Relaxed structures: Pmn21 Ag3PSe4(010) on P-3m1 Ac2O3(0001)

1 cell of Ag3PSe4(010) on 4 of Ac2O3(0001), with [001] along [1-100]; the film is strained by +3.8% and +2.5% in the plane and −3.7% along its normal. The learned potential PET-MAD placed the film on the substrate, for up to three pairs of terminations. DFT then relaxed up to 6 Å on each side of the interface, with the rest of the substrate held and the rest of the film rigid, and the same atoms of each slab alone.

The interface (24 Ac, 24 Ag, 36 O, 8 P and 32 Se atoms), relaxed in r2SCAN+rVV10:
124
Lattice="0 7.075 0 -8.1695 0 0 0 0 57.6" pbc="T T F"
O -4.093 2.362 7.025
O -0.008 2.362 7.025
O -6.135 5.9 7.025
O -2.051 5.9 7.025
Ac -6.135 1.182 7.528
Ac -2.05 1.182 7.528
Ac -4.093 4.72 7.528
Ac -0.008 4.72 7.528
O -4.093 0.004 9.097
O -0.009 0.004 9.097
O -6.136 3.542 9.097
O -2.051 3.542 9.097
Ac -4.088 2.357 10.527
Ac -0.004 2.357 10.527
Ac -6.131 5.894 10.527
Ac -2.046 5.894 10.527
O -6.126 1.18 11.234
O -2.041 1.18 11.234
O -8.168 4.717 11.234
O -4.083 4.717 11.234
O -4.085 2.358 13.005
O 0 2.358 13.005
O -6.127 5.896 13.005
O -2.042 5.896 13.005
Ac -6.127 1.179 13.698
Ac -2.042 1.179 13.698
Ac -4.085 4.717 13.698
Ac 0 4.717 13.698
O -4.085 0 15.229
O 0 0 15.229
O -6.127 3.538 15.229
O -2.042 3.538 15.229
Ac -4.085 2.358 16.759
Ac 0 2.358 16.759
Ac -6.127 5.896 16.759
Ac -2.042 5.896 16.759
O -6.127 1.179 17.452
O -2.042 1.179 17.452
O -4.085 4.717 17.452
O 0 4.717 17.452
O 0 2.336 19.21
O -4.085 2.413 19.251
O -6.099 5.875 19.356
O -2.07 5.875 19.356
Ac -6.112 1.208 19.966
Ac -2.058 1.208 19.966
Ac -4.085 4.697 20.036
Ac 0 4.658 19.951
O -4.084 0.379 21.541
O -6.351 3.382 21.494
O -1.818 3.382 21.495
O 0 7.058 21.582
O -4.085 4.737 22.808
Ac 0 2.384 23.032
Ac -6.192 5.889 22.987
Ac -1.977 5.889 22.985
Ac -4.084 2.321 23.172
O 0 4.728 23.708
O -6.147 1.11 23.786
O -2.022 1.109 23.787
Se -5.886 4.057 25.838
Se -2.284 4.059 25.835
Ag -6.504 1.287 25.992
Ag -1.659 1.279 25.992
Se -4.082 0.711 26.981
Ag -0.005 3.57 27.11
Se -8.163 6.711 27.139
P -4.084 4.27 27.183
Se -4.078 2.511 28.565
Ag -4.108 6.021 28.896
P -0.002 0.253 29.233
Se -8.153 2.48 29.566
Ag -5.999 3.97 30.027
Ag -2.132 3.972 30.004
Se -6.342 6.528 30.316
Se -1.851 6.554 30.292
Se -5.933 3.014 32.536
Se -2.253 3.001 32.505
Ag -6.225 0.429 32.812
Ag -1.921 0.443 32.796
Se -4.067 5.966 33.462
P -4.085 3.732 33.584
Ag -0.053 3.604 33.898
Se -0.002 6.355 34.109
Se -4.079 2.816 35.612
Ag -4.14 0.06 35.833
P -0.004 0.191 36.138
Se -8.148 2.424 36.264
Ag -5.999 3.97 36.925
Ag -2.132 3.972 36.902
Se -6.342 6.528 37.214
Se -1.851 6.554 37.191
Se -5.933 3.014 39.435
Se -2.253 3.001 39.403
Ag -6.225 0.429 39.71
Ag -1.921 0.443 39.694
Se -4.067 5.966 40.36
P -4.085 3.732 40.483
Ag -0.053 3.604 40.796
Se -0.002 6.355 41.007
Se -4.079 2.816 42.51
Ag -4.14 0.06 42.731
P -0.004 0.191 43.036
Se -8.148 2.424 43.162
Ag -5.999 3.97 43.823
Ag -2.132 3.972 43.8
Se -6.342 6.528 44.112
Se -1.851 6.554 44.089
Se -5.933 3.014 46.333
Se -2.253 3.001 46.301
Ag -6.225 0.429 46.608
Ag -1.921 0.443 46.593
Se -4.073 5.965 47.188
P -4.084 3.732 47.356
Ag -0.026 3.659 47.839
Se -0.002 6.419 47.938
Se -4.096 2.845 49.39
Ag -4.152 7.044 49.614
P -0.03 0.234 50.008
Ag -6.155 4.281 50.043
Ag -2.015 4.257 50.07
Se -0.004 2.47 50.234
Se -6.385 6.593 51.092
Se -1.861 6.605 51.062

The strained slab of Pmn21 Ag3PSe4(010) alone (24 Ag, 8 P and 32 Se atoms), relaxed in r2SCAN+rVV10:
64
Lattice="0 7.075 0 -8.1695 0 0 0 0 40.32" pbc="T T F"
Se -2.296 2.701 7.392
Se -5.944 2.706 7.477
Se -4.025 5.656 8.269
Ag -6.01 0.327 8.421
Ag -2.026 0.406 8.457
P -4.1 3.403 8.502
Ag -0.093 3.168 8.855
Se -8.138 6.024 9.095
Se -4.035 2.528 10.571
Ag -4.061 6.856 10.665
P -8.127 6.929 11.123
Se -8.103 2.095 11.295
Ag -5.954 3.642 11.896
Ag -2.087 3.644 11.873
Se -6.297 6.2 12.185
Se -1.806 6.226 12.162
Se -5.888 2.686 14.406
Se -2.208 2.672 14.374
Ag -6.18 0.101 14.681
Ag -1.875 0.115 14.666
Se -4.022 5.638 15.331
P -4.04 3.404 15.454
Ag -0.008 3.276 15.767
Se -8.126 6.027 15.978
Se -4.034 2.488 17.482
Ag -4.095 6.807 17.703
P -8.128 6.938 18.007
Se -8.103 2.096 18.133
Ag -5.954 3.642 18.794
Ag -2.087 3.644 18.771
Se -6.297 6.2 19.084
Se -1.806 6.226 19.06
Se -5.888 2.686 21.304
Se -2.208 2.672 21.272
Ag -6.18 0.101 21.579
Ag -1.875 0.115 21.564
Se -4.022 5.638 22.229
P -4.04 3.404 22.352
Ag -0.008 3.276 22.665
Se -8.126 6.027 22.877
Se -4.034 2.488 24.38
Ag -4.095 6.807 24.601
P -8.128 6.938 24.905
Se -8.103 2.096 25.031
Ag -5.954 3.642 25.693
Ag -2.087 3.644 25.669
Se -6.297 6.2 25.982
Se -1.806 6.226 25.958
Se -5.888 2.686 28.202
Se -2.208 2.672 28.17
Ag -6.18 0.101 28.477
Ag -1.875 0.115 28.462
Se -4.027 5.637 29.057
P -4.038 3.404 29.225
Ag -8.15 3.331 29.709
Se -8.126 6.091 29.808
Se -4.051 2.517 31.26
Ag -4.107 6.716 31.483
Ag -1.97 3.929 31.94
Ag -6.11 3.953 31.913
P -8.154 6.981 31.878
Se -8.128 2.142 32.104
Se -1.816 6.277 32.932
Se -6.34 6.265 32.962
